Relaxed structures from a DFT study of these cases:
- solid C3H6F5NOSi (SMILES C[N+]1(C)O[Si-]1(F)(F)C(F)(F)F); molecular crystal, 4 formula units per primitive cell
- gaseous C3H6F5NOSi (SMILES C[N+]1(C)O[Si-]1(F)(F)C(F)(F)F); 4 formula units per primitive cell

They can include metastable forms, forms that only their symmetry keeps from distorting, and reference structures, such as a clean host or a free molecule. Many lattices were held, and may come from another functional.

The crystal (C3H6F5NOSi), relaxed in rev-vdW-DF2 with the lattice free:
{"group": "Pnma", "cell": {"a": 8.808, "b": 10.064, "c": 8.73}, "sites": [["C", "4c", 0.0794, 0.75, 0.6338], ["C", "8d", 0.1674, 0.6281, 0.1258], ["F", "4c", 0.1775, 0.75, 0.756], ["F", "8d", 0.0132, 0.1403, 0.3466], ["F", "8d", 0.2191, 0.1182, 0.9551], ["H", "8d", 0.0722, 0.6285, 0.0442], ["H", "8d", 0.1604, 0.5414, 0.2014], ["H", "8d", 0.2242, 0.1258, 0.5635], ["N", "4c", 0.1664, 0.75, 0.2174], ["O", "4c", 0.0257, 0.75, 0.3208], ["Si", "4c", 0.1784, 0.75, 0.4352]]}

A free molecule (3 C, 5 F, 6 H, 1 N, 1 O and 1 Si atoms), relaxed in rev-vdW-DF2:
17
pbc="F F F"
H 1.18 -0.6 -2.418
H -0.605 -0.674 -2.178
H 0.388 -2.135 -1.902
H 2.639 -0.678 -0.418
H 1.862 -0.805 1.203
H 1.849 -2.213 0.1
F -1.96 2.827 0.176
F -0.662 2.758 1.955
F -2.688 1.896 2.035
F -2.124 -0.313 -0.104
F -0.562 -0.396 2.036
O 0.439 0.808 -0.289
C 0.364 -1.039 -1.82
C 1.804 -1.116 0.154
C -1.583 2.033 1.234
N 0.522 -0.696 -0.408
Si -0.863 0.343 0.643
